Relaxed structures from a DFT study of interstitial B at the 1/2⟨110⟩ edge dislocation in Cu (Fm-3m)

They can include metastable forms and reference structures, such as a clean host or a free molecule. Learned potentials proposed many of the starting structures, and made any amorphous part.

The defect in the dipole's cell (BCu744), relaxed in PBEsol with the first 500 atoms held:
745
Lattice="39.2928 0 0 0.0652 24.6673 2.1821 0 0 8.7284" pbc="T T T"
Cu 5.089 1.185 0.643
Cu 7.713 1.241 0.63
Cu 12.999 1.242 0.629
Cu 15.63 1.194 0.639
Cu 10.354 1.254 0.627
Cu 18.799 7.198 0.646
Cu 20.872 0.974 0.684
Cu 39.145 0.963 0.687
Cu 2.47 1.083 0.664
Cu 18.251 1.096 0.66
Cu 4.413 7.314 0.707
Cu 16.393 7.328 0.745
Cu 6.801 7.376 0.841
Cu 14.007 7.36 0.882
Cu 9.194 7.347 0.952
Cu 11.606 7.337 0.968
Cu 11.69 3.262 1.247
Cu 1.09 3.043 1.344
Cu 19.637 3.057 1.338
Cu 3.714 3.163 1.313
Cu 6.355 3.248 1.277
Cu 14.358 3.248 1.267
Cu 17.007 3.177 1.303
Cu 9.016 3.266 1.251
Cu 25.071 9.005 1.345
Cu 35.009 8.998 1.342
Cu 35.184 2.846 1.381
Cu 22.25 2.94 1.364
Cu 24.846 2.852 1.379
Cu 37.776 2.931 1.367
Cu 22.6 9.085 1.366
Cu 37.483 9.075 1.36
Cu 0.648 9.191 1.385
Cu 20.147 9.207 1.397
Cu 3.089 9.328 1.43
Cu 17.708 9.346 1.448
Cu 5.526 9.432 1.498
Cu 15.269 9.433 1.52
Cu 0.508 15.44 1.487
Cu 20.303 15.45 1.482
Cu 2.964 15.559 1.514
Cu 5.437 15.64 1.531
Cu 15.375 15.643 1.532
Cu 17.848 15.568 1.511
Cu 7.921 15.679 1.546
Cu 12.893 15.679 1.548
Cu 10.399 9.442 1.607
Cu 12.832 9.444 1.587
Cu 7.966 9.455 1.571
Cu 10.407 15.689 1.554
Cu 10.356 5.27 1.825
Cu 13.034 5.269 1.841
Cu 4.961 5.233 1.935
Cu 15.742 5.24 1.909
Cu 7.671 5.276 1.856
Cu 21.044 5.02 2.031
Cu 38.989 5.01 2.039
Cu 2.3 5.124 2.001
Cu 18.425 5.138 1.986
Cu 28.745 4.833 2.072
Cu 31.298 4.831 2.073
Cu 23.625 4.925 2.056
Cu 26.189 4.862 2.068
Cu 33.853 4.858 2.071
Cu 36.414 4.918 2.061
Cu 21.429 11.22 2.137
Cu 38.665 11.208 2.132
Cu 1.818 11.341 2.164
Cu 18.982 11.357 2.171
Cu 4.266 11.46 2.203
Cu 6.72 11.522 2.248
Cu 16.533 11.468 2.212
Cu 1.288 23.669 2.191
Cu 19.561 23.681 2.189
Cu 3.9 23.779 2.171
Cu 16.947 23.789 2.17
Cu 6.506 23.856 2.16
Cu 9.114 23.892 2.158
Cu 11.727 23.894 2.159
Cu 14.338 23.862 2.16
Cu 9.175 11.532 2.286
Cu 11.625 11.528 2.291
Cu 14.078 11.518 2.26
Cu 1.626 17.575 2.27
Cu 19.193 17.585 2.266
Cu 4.123 17.67 2.273
Cu 6.636 17.729 2.274
Cu 14.188 17.732 2.275
Cu 16.699 17.677 2.273
Cu 9.154 17.755 2.276
Cu 11.671 17.755 2.277
Cu 3.779 1.138 2.835
Cu 6.399 1.22 2.817
Cu 14.316 1.224 2.814
Cu 16.941 1.15 2.831
Cu 9.031 1.251 2.81
Cu 11.678 1.251 2.809
Cu 24.998 6.94 2.784
Cu 27.512 6.899 2.781
Cu 30.03 6.886 2.78
Cu 32.547 6.896 2.782
Cu 35.064 6.934 2.784
Cu 22.495 7.017 2.787
Cu 37.572 7.008 2.784
Cu 0.765 7.115 2.794
Cu 20.02 7.13 2.805
Cu 3.209 7.248 2.841
Cu 22.18 0.915 2.877
Cu 37.838 0.906 2.879
Cu 1.16 1.023 2.858
Cu 19.562 1.036 2.854
Cu 17.591 7.269 2.869
Cu 0.561 13.357 2.907
Cu 20.244 13.369 2.907
Cu 3.01 13.484 2.937
Cu 17.794 13.494 2.938
Cu 5.608 7.36 2.953
Cu 15.2 7.36 2.996
Cu 5.47 13.57 2.965
Cu 7.936 13.607 2.993
Cu 10.403 13.612 3.007
Cu 12.869 13.604 2.997
Cu 15.334 13.572 2.97
Cu 2.738 19.674 3.008
Cu 18.099 19.684 3.009
Cu 5.306 19.753 2.991
Cu 7.864 19.8 2.985
Cu 10.417 19.815 2.985
Cu 12.971 19.803 2.987
Cu 15.529 19.76 2.993
Cu 12.81 7.347 3.118
Cu 7.995 7.365 3.088
Cu 10.399 7.336 3.155
Cu 7.683 3.263 3.444
Cu 10.353 3.264 3.428
Cu 13.026 3.259 3.437
Cu 20.946 2.996 3.534
Cu 39.077 2.984 3.539
Cu 2.4 3.104 3.512
Cu 18.324 3.12 3.504
Cu 5.032 3.214 3.477
Cu 15.685 3.222 3.467
Cu 23.833 9.04 3.537
Cu 26.311 8.982 3.518
Cu 33.767 8.975 3.517
Cu 36.248 9.031 3.533
Cu 23.549 2.892 3.555
Cu 36.479 2.884 3.558
Cu 21.371 9.142 3.562
Cu 38.715 9.129 3.553
Cu 1.87 9.259 3.587
Cu 18.926 9.278 3.602
Cu 4.307 9.389 3.643
Cu 14.05 9.445 3.74
Cu 16.489 9.4 3.664
Cu 6.747 9.452 3.719
Cu 1.733 15.503 3.684
Cu 19.077 15.513 3.68
Cu 4.199 15.605 3.705
Cu 16.613 15.611 3.704
Cu 6.678 15.664 3.721
Cu 9.164 15.687 3.733
Cu 11.65 15.686 3.735
Cu 14.135 15.665 3.723
Cu 1.356 21.648 3.703
Cu 19.487 21.659 3.703
Cu 3.956 21.751 3.683
Cu 6.545 21.821 3.673
Cu 14.296 21.827 3.674
Cu 16.885 21.76 3.683
Cu 9.128 21.856 3.671
Cu 11.711 21.858 3.672
Cu 9.183 9.448 3.778
Cu 11.615 9.441 3.786
Cu 9.018 5.274 4.016
Cu 11.693 5.269 4.009
Cu 17.093 5.196 4.133
Cu 6.315 5.265 4.074
Cu 14.385 5.262 4.051
Cu 24.909 4.889 4.246
Cu 35.132 4.884 4.25
Cu 22.338 4.968 4.228
Cu 37.699 4.961 4.234
Cu 0.993 5.065 4.204
Cu 19.741 5.077 4.194
Cu 3.622 5.183 4.154
Cu 27.468 4.844 4.253
Cu 30.021 4.828 4.255
Cu 32.575 4.841 4.255
Cu 37.438 11.149 4.3
Cu 22.654 11.16 4.304
Cu 0.595 11.273 4.329
Cu 20.205 11.288 4.336
Cu 5.203 23.822 4.347
Cu 15.642 23.831 4.346
Cu 7.809 23.879 4.34
Cu 10.42 23.897 4.341
Cu 13.033 23.882 4.341
Cu 3.041 11.406 4.365
Cu 17.758 11.419 4.373
Cu 5.492 11.499 4.407
Cu 15.305 11.501 4.418
Cu 20.87 23.62 4.383
Cu 39.272 23.609 4.384
Cu 2.595 23.727 4.363
Cu 18.253 23.739 4.361
Cu 7.948 11.531 4.452
Cu 10.4 11.53 4.475
Cu 12.851 11.526 4.461
Cu 2.872 17.626 4.455
Cu 17.949 17.636 4.453
Cu 5.379 17.704 4.455
Cu 7.895 17.745 4.457
Cu 12.93 17.747 4.459
Cu 15.445 17.709 4.456
Cu 10.413 17.758 4.459
Cu 20.872 0.974 5.048
Cu 2.47 1.083 5.029
Cu 18.251 1.096 5.024
Cu 5.089 1.185 5.007
Cu 7.713 1.241 4.994
Cu 12.999 1.242 4.993
Cu 15.63 1.194 5.003
Cu 10.354 1.254 4.991
Cu 26.254 6.915 4.964
Cu 28.771 6.889 4.962
Cu 31.288 6.888 4.963
Cu 33.806 6.911 4.966
Cu 23.744 6.974 4.967
Cu 36.32 6.966 4.966
Cu 21.253 7.069 4.975
Cu 38.819 7.058 4.969
Cu 1.993 7.179 4.992
Cu 18.799 7.198 5.011
Cu 39.145 0.963 5.051
Cu 4.413 7.314 5.071
Cu 16.393 7.328 5.109
Cu 21.467 13.3 5.072
Cu 38.631 13.289 5.072
Cu 1.784 13.423 5.105
Cu 19.02 13.436 5.105
Cu 4.239 13.533 5.133
Cu 16.565 13.54 5.136
Cu 6.801 7.376 5.206
Cu 14.007 7.36 5.246
Cu 6.703 13.594 5.162
Cu 9.17 13.612 5.185
Cu 11.636 13.61 5.187
Cu 14.101 13.593 5.167
Cu 1.447 19.623 5.204
Cu 19.391 19.634 5.205
Cu 4.023 19.717 5.18
Cu 16.812 19.727 5.182
Cu 6.586 19.781 5.169
Cu 9.141 19.811 5.166
Cu 11.694 19.812 5.167
Cu 14.249 19.785 5.171
Cu 9.194 7.347 5.316
Cu 11.606 7.337 5.332
Cu 6.355 3.248 5.641
Cu 14.358 3.248 5.632
Cu 9.016 3.266 5.615
Cu 11.69 3.262 5.612
Cu 35.184 2.846 5.746
Cu 22.25 2.94 5.728
Cu 24.846 2.852 5.743
Cu 37.776 2.931 5.731
Cu 1.09 3.043 5.708
Cu 19.637 3.057 5.702
Cu 3.714 3.163 5.677
Cu 17.007 3.177 5.668
Cu 25.071 9.005 5.709
Cu 35.009 8.998 5.707
Cu 22.6 9.085 5.73
Cu 37.483 9.075 5.724
Cu 0.648 9.191 5.75
Cu 20.147 9.207 5.761
Cu 3.089 9.328 5.794
Cu 17.708 9.346 5.812
Cu 20.303 15.45 5.846
Cu 5.526 9.432 5.862
Cu 15.269 9.433 5.884
Cu 7.966 9.455 5.936
Cu 0.508 15.44 5.851
Cu 2.964 15.559 5.878
Cu 5.437 15.64 5.896
Cu 15.375 15.643 5.896
Cu 17.848 15.568 5.875
Cu 7.921 15.679 5.91
Cu 10.407 15.689 5.918
Cu 12.893 15.679 5.912
Cu 2.658 21.703 5.874
Cu 18.184 21.713 5.874
Cu 5.251 21.791 5.859
Cu 7.837 21.843 5.854
Cu 13.003 21.847 5.855
Cu 15.589 21.798 5.86
Cu 10.42 21.861 5.854
Cu 10.399 9.442 5.971
Cu 12.832 9.444 5.951
Cu 7.671 5.276 6.22
Cu 10.356 5.27 6.189
Cu 13.034 5.268 6.205
Cu 18.425 5.138 6.35
Cu 4.961 5.233 6.299
Cu 15.742 5.24 6.273
Cu 28.745 4.833 6.436
Cu 31.298 4.831 6.437
Cu 23.625 4.925 6.421
Cu 26.189 4.862 6.432
Cu 33.853 4.858 6.435
Cu 36.414 4.918 6.425
Cu 21.044 5.02 6.395
Cu 38.989 5.01 6.403
Cu 2.3 5.124 6.365
Cu 21.429 11.22 6.501
Cu 38.665 11.208 6.496
Cu 1.818 11.341 6.528
Cu 18.982 11.357 6.535
Cu 3.9 23.779 6.536
Cu 16.947 23.789 6.534
Cu 6.506 23.856 6.524
Cu 9.114 23.892 6.523
Cu 11.727 23.894 6.523
Cu 14.338 23.862 6.525
Cu 4.266 11.46 6.567
Cu 6.72 11.522 6.612
Cu 9.175 11.532 6.65
Cu 14.078 11.518 6.624
Cu 16.533 11.468 6.577
Cu 1.626 17.575 6.634
Cu 19.193 17.585 6.631
Cu 4.123 17.67 6.637
Cu 6.636 17.729 6.638
Cu 14.188 17.732 6.639
Cu 16.699 17.677 6.637
Cu 9.154 17.755 6.641
Cu 11.671 17.755 6.642
Cu 1.288 23.669 6.555
Cu 19.561 23.681 6.553
Cu 11.625 11.528 6.655
Cu 24.998 6.94 7.148
Cu 27.512 6.899 7.145
Cu 30.03 6.886 7.144
Cu 32.547 6.896 7.146
Cu 35.064 6.934 7.148
Cu 37.572 7.008 7.148
Cu 22.18 0.915 7.241
Cu 37.838 0.906 7.243
Cu 1.16 1.023 7.222
Cu 19.562 1.036 7.218
Cu 3.779 1.138 7.199
Cu 6.399 1.22 7.181
Cu 14.316 1.224 7.178
Cu 16.941 1.15 7.195
Cu 9.031 1.251 7.173
Cu 11.678 1.251 7.173
Cu 22.495 7.017 7.151
Cu 0.765 7.115 7.157
Cu 20.02 7.13 7.168
Cu 3.209 7.248 7.204
Cu 17.591 7.269 7.233
Cu 5.608 7.36 7.316
Cu 0.561 13.357 7.271
Cu 20.244 13.369 7.271
Cu 3.01 13.484 7.302
Cu 17.794 13.494 7.303
Cu 5.47 13.57 7.33
Cu 15.334 13.572 7.334
Cu 7.864 19.8 7.349
Cu 10.417 19.815 7.349
Cu 15.2 7.36 7.36
Cu 7.936 13.607 7.357
Cu 10.403 13.612 7.371
Cu 12.869 13.604 7.362
Cu 2.738 19.674 7.372
Cu 18.099 19.684 7.374
Cu 5.306 19.753 7.355
Cu 12.971 19.803 7.351
Cu 15.529 19.76 7.357
Cu 10.399 7.336 7.519
Cu 12.809 7.347 7.482
Cu 7.995 7.365 7.452
Cu 5.032 3.214 7.841
Cu 15.685 3.222 7.83
Cu 7.683 3.263 7.808
Cu 10.353 3.264 7.792
Cu 13.026 3.259 7.801
Cu 23.549 2.892 7.919
Cu 36.479 2.884 7.921
Cu 20.946 2.996 7.898
Cu 39.077 2.984 7.902
Cu 2.4 3.104 7.875
Cu 18.324 3.12 7.868
Cu 23.833 9.04 7.901
Cu 26.311 8.982 7.882
Cu 33.767 8.975 7.881
Cu 36.248 9.031 7.896
Cu 21.371 9.142 7.926
Cu 38.715 9.129 7.917
Cu 1.87 9.259 7.951
Cu 18.926 9.278 7.965
Cu 4.307 9.389 8.007
Cu 16.489 9.4 8.028
Cu 1.733 15.503 8.049
Cu 19.077 15.513 8.045
Cu 3.956 21.751 8.048
Cu 6.545 21.821 8.037
Cu 14.296 21.827 8.038
Cu 16.885 21.76 8.048
Cu 9.128 21.856 8.036
Cu 11.711 21.858 8.036
Cu 9.183 9.448 8.142
Cu 14.05 9.445 8.104
Cu 6.747 9.452 8.083
Cu 4.199 15.605 8.07
Cu 16.613 15.611 8.069
Cu 6.678 15.664 8.086
Cu 9.164 15.687 8.098
Cu 11.65 15.686 8.099
Cu 14.135 15.665 8.088
Cu 1.356 21.648 8.067
Cu 19.487 21.659 8.067
Cu 11.615 9.441 8.15
Cu 6.315 5.265 8.438
Cu 9.018 5.274 8.38
Cu 11.693 5.269 8.373
Cu 14.385 5.262 8.414
Cu 3.622 5.183 8.518
Cu 17.093 5.196 8.497
Cu 27.468 4.844 8.616
Cu 30.021 4.828 8.618
Cu 32.575 4.841 8.619
Cu 24.909 4.889 8.609
Cu 35.132 4.884 8.613
Cu 22.338 4.968 8.592
Cu 37.699 4.961 8.597
Cu 0.993 5.065 8.568
Cu 19.741 5.077 8.558
Cu 37.438 11.149 8.663
Cu 22.654 11.16 8.668
Cu 0.595 11.273 8.693
Cu 20.205 11.288 8.699
Cu 3.041 11.406 8.729
Cu 17.758 11.419 8.737
Cu 20.87 23.62 8.748
Cu 39.272 23.609 8.749
Cu 2.595 23.727 8.727
Cu 18.253 23.739 8.725
Cu 5.203 23.822 8.711
Cu 15.642 23.831 8.711
Cu 7.809 23.879 8.705
Cu 10.42 23.897 8.706
Cu 13.033 23.882 8.706
Cu 5.492 11.499 8.771
Cu 7.948 11.531 8.816
Cu 10.4 11.53 8.839
Cu 12.851 11.526 8.825
Cu 15.305 11.501 8.782
Cu 2.872 17.626 8.82
Cu 17.949 17.636 8.818
Cu 5.379 17.704 8.82
Cu 7.895 17.745 8.822
Cu 12.93 17.747 8.823
Cu 15.445 17.709 8.821
Cu 10.413 17.758 8.824
Cu 26.254 6.915 9.328
Cu 28.771 6.889 9.326
Cu 31.288 6.888 9.327
Cu 33.806 6.911 9.329
Cu 23.744 6.974 9.331
Cu 36.32 6.966 9.33
Cu 21.253 7.069 9.338
Cu 38.819 7.058 9.332
Cu 1.993 7.179 9.356
Cu 21.467 13.3 9.436
Cu 38.631 13.289 9.437
Cu 1.784 13.423 9.47
Cu 19.02 13.436 9.47
Cu 4.239 13.533 9.498
Cu 16.565 13.54 9.501
Cu 6.703 13.594 9.527
Cu 9.17 13.612 9.549
Cu 14.101 13.593 9.532
Cu 4.023 19.717 9.545
Cu 16.812 19.727 9.546
Cu 6.586 19.781 9.534
Cu 9.141 19.811 9.531
Cu 11.694 19.812 9.532
Cu 14.249 19.785 9.536
Cu 11.636 13.61 9.552
Cu 1.447 19.623 9.568
Cu 19.391 19.634 9.57
Cu 2.658 21.703 10.239
Cu 18.184 21.713 10.239
Cu 5.251 21.791 10.224
Cu 7.837 21.843 10.218
Cu 13.003 21.847 10.22
Cu 15.589 21.798 10.224
Cu 10.42 21.861 10.219
Cu 28.711 0.731 0.691
Cu 31.314 0.73 0.691
Cu 26.111 0.778 0.69
Cu 33.912 0.774 0.691
Cu 23.487 0.87 0.7
Cu 36.532 0.862 0.701
Cu 30.038 8.942 1.33
Cu 27.551 8.958 1.333
Cu 32.525 8.954 1.333
Cu 27.438 2.794 1.376
Cu 30.016 2.773 1.379
Cu 32.593 2.791 1.378
Cu 25.182 15.211 1.387
Cu 34.92 15.205 1.393
Cu 22.745 15.319 1.444
Cu 37.357 15.313 1.45
Cu 31.247 17.25 1.983
Cu 28.852 17.259 1.977
Cu 26.344 11.047 2.084
Cu 28.811 11.013 2.071
Cu 31.278 11.01 2.071
Cu 33.746 11.041 2.084
Cu 23.881 11.112 2.108
Cu 36.211 11.104 2.105
Cu 26.468 17.248 2.065
Cu 33.631 17.24 2.078
Cu 24.081 17.337 2.178
Cu 36.022 17.333 2.188
Cu 21.658 17.462 2.242
Cu 38.451 17.453 2.248
Cu 30.075 23.35 2.198
Cu 27.447 23.372 2.181
Cu 32.702 23.369 2.181
Cu 24.789 23.471 2.22
Cu 35.356 23.465 2.219
Cu 22.171 23.57 2.213
Cu 37.973 23.561 2.214
Cu 25.141 13.144 2.837
Cu 27.597 13.1 2.806
Cu 30.048 13.079 2.801
Cu 32.5 13.095 2.808
Cu 34.957 13.136 2.839
Cu 30.012 0.722 2.874
Cu 24.8 0.822 2.876
Cu 27.405 0.757 2.877
Cu 32.619 0.755 2.877
Cu 35.222 0.816 2.877
Cu 22.691 13.241 2.874
Cu 37.407 13.232 2.875
Cu 0.172 19.566 3.029
Cu 20.668 19.577 3.032
Cu 25.907 19.376 3.106
Cu 34.241 19.369 3.092
Cu 23.261 19.467 3.061
Cu 36.878 19.459 3.054
Cu 28.745 19.356 3.191
Cu 31.401 19.351 3.185
Cu 31.282 8.949 3.513
Cu 28.794 8.951 3.514
Cu 26.401 15.181 3.54
Cu 28.837 15.172 3.505
Cu 31.264 15.167 3.508
Cu 33.702 15.173 3.546
Cu 26.145 2.822 3.558
Cu 28.728 2.779 3.56
Cu 31.303 2.777 3.561
Cu 33.886 2.818 3.561
Cu 23.966 15.261 3.6
Cu 36.137 15.255 3.606
Cu 21.527 15.384 3.649
Cu 38.576 15.375 3.653
Cu 24.703 21.442 3.742
Cu 27.368 21.358 3.7
Cu 32.78 21.353 3.696
Cu 35.44 21.436 3.737
Cu 22.084 21.546 3.727
Cu 38.055 21.537 3.725
Cu 30.075 21.361 3.763
Cu 30.052 17.305 4.135
Cu 32.433 17.244 4.193
Cu 27.669 17.255 4.181
Cu 27.577 11.034 4.258
Cu 30.044 11.018 4.253
Cu 32.512 11.029 4.258
Cu 25.111 11.076 4.277
Cu 34.979 11.068 4.276
Cu 25.285 17.289 4.307
Cu 34.817 17.284 4.319
Cu 22.877 17.398 4.398
Cu 37.229 17.392 4.406
Cu 0.388 17.513 4.444
Cu 20.431 17.523 4.439
Cu 26.119 23.417 4.384
Cu 28.739 23.373 4.378
Cu 31.411 23.372 4.377
Cu 34.028 23.413 4.383
Cu 23.486 23.513 4.397
Cu 36.659 23.506 4.396
Cu 26.367 13.122 5.003
Cu 28.822 13.104 4.983
Cu 31.276 13.1 4.984
Cu 33.732 13.115 5.005
Cu 23.914 13.188 5.038
Cu 36.184 13.18 5.04
Cu 28.718 0.723 5.054
Cu 31.306 0.722 5.054
Cu 26.099 0.795 5.062
Cu 33.924 0.791 5.062
Cu 23.487 0.871 5.06
Cu 36.532 0.863 5.062
Cu 27.199 19.366 5.247
Cu 32.953 19.358 5.232
Cu 35.583 19.411 5.243
Cu 21.958 19.521 5.225
Cu 38.177 19.511 5.22
Cu 24.56 19.418 5.253
Cu 30.074 19.412 5.45
Cu 27.441 2.793 5.741
Cu 30.016 2.77 5.743
Cu 32.59 2.791 5.742
Cu 30.038 8.944 5.692
Cu 27.55 8.959 5.695
Cu 32.527 8.955 5.695
Cu 27.617 15.194 5.698
Cu 30.05 15.195 5.679
Cu 32.485 15.185 5.703
Cu 25.18 15.222 5.754
Cu 34.922 15.215 5.76
Cu 22.745 15.32 5.809
Cu 37.357 15.313 5.814
Cu 26.012 21.407 5.925
Cu 28.625 21.368 5.893
Cu 31.524 21.365 5.888
Cu 34.132 21.402 5.921
Cu 23.388 21.494 5.916
Cu 36.753 21.487 5.913
Cu 0.063 21.595 5.897
Cu 20.782 21.605 5.898
Cu 28.854 17.31 6.346
Cu 26.34 11.045 6.446
Cu 28.808 11.011 6.431
Cu 31.281 11.008 6.431
Cu 33.75 11.038 6.446
Cu 26.471 17.286 6.434
Cu 31.251 17.296 6.353
Cu 33.632 17.278 6.447
Cu 23.88 11.113 6.472
Cu 36.211 11.105 6.469
Cu 24.079 17.344 6.543
Cu 30.076 23.316 6.545
Cu 36.026 17.339 6.553
Cu 21.656 17.462 6.606
Cu 38.454 17.453 6.612
Cu 27.414 23.407 6.578
Cu 32.735 23.404 6.578
Cu 24.792 23.473 6.576
Cu 35.354 23.467 6.576
Cu 22.174 23.569 6.573
Cu 37.97 23.56 6.573
Cu 27.423 0.742 7.232
Cu 30.012 0.713 7.236
Cu 32.6 0.739 7.233
Cu 25.136 13.146 7.201
Cu 27.586 13.086 7.164
Cu 30.048 13.062 7.15
Cu 32.511 13.081 7.166
Cu 34.961 13.139 7.203
Cu 22.689 13.241 7.239
Cu 37.409 13.233 7.239
Cu 24.789 0.836 7.25
Cu 35.231 0.829 7.251
B 30.071 18.756 7.431
Cu 23.238 19.471 7.427
Cu 36.901 19.464 7.42
Cu 0.177 19.566 7.393
Cu 20.663 19.577 7.396
Cu 25.794 19.398 7.466
Cu 28.232 19.401 7.475
Cu 31.917 19.391 7.457
Cu 34.352 19.391 7.454
Cu 26.151 2.816 7.922
Cu 28.73 2.776 7.924
Cu 31.302 2.775 7.925
Cu 33.88 2.812 7.924
Cu 28.794 8.945 7.875
Cu 31.282 8.943 7.875
Cu 28.822 15.11 7.851
Cu 31.277 15.106 7.855
Cu 26.396 15.184 7.9
Cu 33.705 15.178 7.907
Cu 23.962 15.263 7.965
Cu 36.139 15.257 7.971
Cu 21.526 15.385 8.013
Cu 38.576 15.376 8.018
Cu 30.078 21.147 7.971
Cu 32.87 21.429 8.147
Cu 24.671 21.467 8.115
Cu 35.471 21.46 8.111
Cu 38.062 21.542 8.09
Cu 22.077 21.551 8.091
Cu 27.273 21.437 8.152
Cu 27.575 11.021 8.62
Cu 30.044 11 8.612
Cu 32.515 11.017 8.621
Cu 25.11 11.074 8.641
Cu 34.981 11.066 8.64
Cu 30.047 17.077 8.555
Cu 27.656 17.234 8.573
Cu 32.44 17.226 8.584
Cu 25.278 17.29 8.673
Cu 34.821 17.287 8.686
Cu 28.788 23.317 8.722
Cu 31.363 23.316 8.722
Cu 22.876 17.402 8.763
Cu 37.229 17.396 8.771
Cu 0.386 17.515 8.809
Cu 20.432 17.525 8.804
Cu 23.473 23.526 8.764
Cu 26.082 23.459 8.771
Cu 34.064 23.453 8.77
Cu 36.671 23.518 8.764
Cu 28.82 13.067 9.341
Cu 31.277 13.064 9.343
Cu 26.367 13.113 9.365
Cu 33.731 13.106 9.367
Cu 23.914 13.186 9.403
Cu 36.184 13.179 9.404
Cu 30.075 19.265 9.586
Cu 24.577 19.423 9.643
Cu 35.566 19.417 9.632
Cu 21.96 19.524 9.594
Cu 38.175 19.514 9.59
Cu 32.87 19.358 9.74
Cu 27.276 19.364 9.754
Cu 30.05 15.119 10.057
Cu 27.622 15.161 10.059
Cu 32.479 15.154 10.064
Cu 28.759 21.313 10.257
Cu 31.39 21.311 10.257
Cu 26.004 21.408 10.3
Cu 34.139 21.403 10.295
Cu 23.383 21.497 10.286
Cu 36.758 21.49 10.283
Cu 0.065 21.596 10.263
Cu 20.78 21.606 10.264
